Relaxed structures: AlAs/AlP on AlP(001)

Each layer is strained to the substrate's lattice, and an alloy is one quasirandom cell.

A superlattice of the two layers (Al12As6P6), relaxed in r2SCAN:
24
Lattice="3.8629 0 0 0 3.8629 0 0 0 33.9562" pbc="T T T"
Al 0 0 0.71
As 1.931 0 2.175
Al 1.931 1.931 3.64
As 0 1.931 5.106
Al 0 0 6.571
As 1.931 0 8.035
Al 1.931 1.931 9.499
As 0 1.931 10.962
Al 0 0 12.425
As 1.931 0 13.886
Al 1.931 1.931 15.347
As 0 1.931 16.81
Al 0 0 18.272
P 1.931 0 19.637
Al 1.931 1.931 21.002
P 0 1.931 22.366
Al 0 0 23.73
P 1.931 0 25.095
Al 1.931 1.931 26.461
P 0 1.931 27.828
Al 0 0 29.195
P 1.931 0 30.562
Al 1.931 1.931 31.931
P 0 1.931 33.297
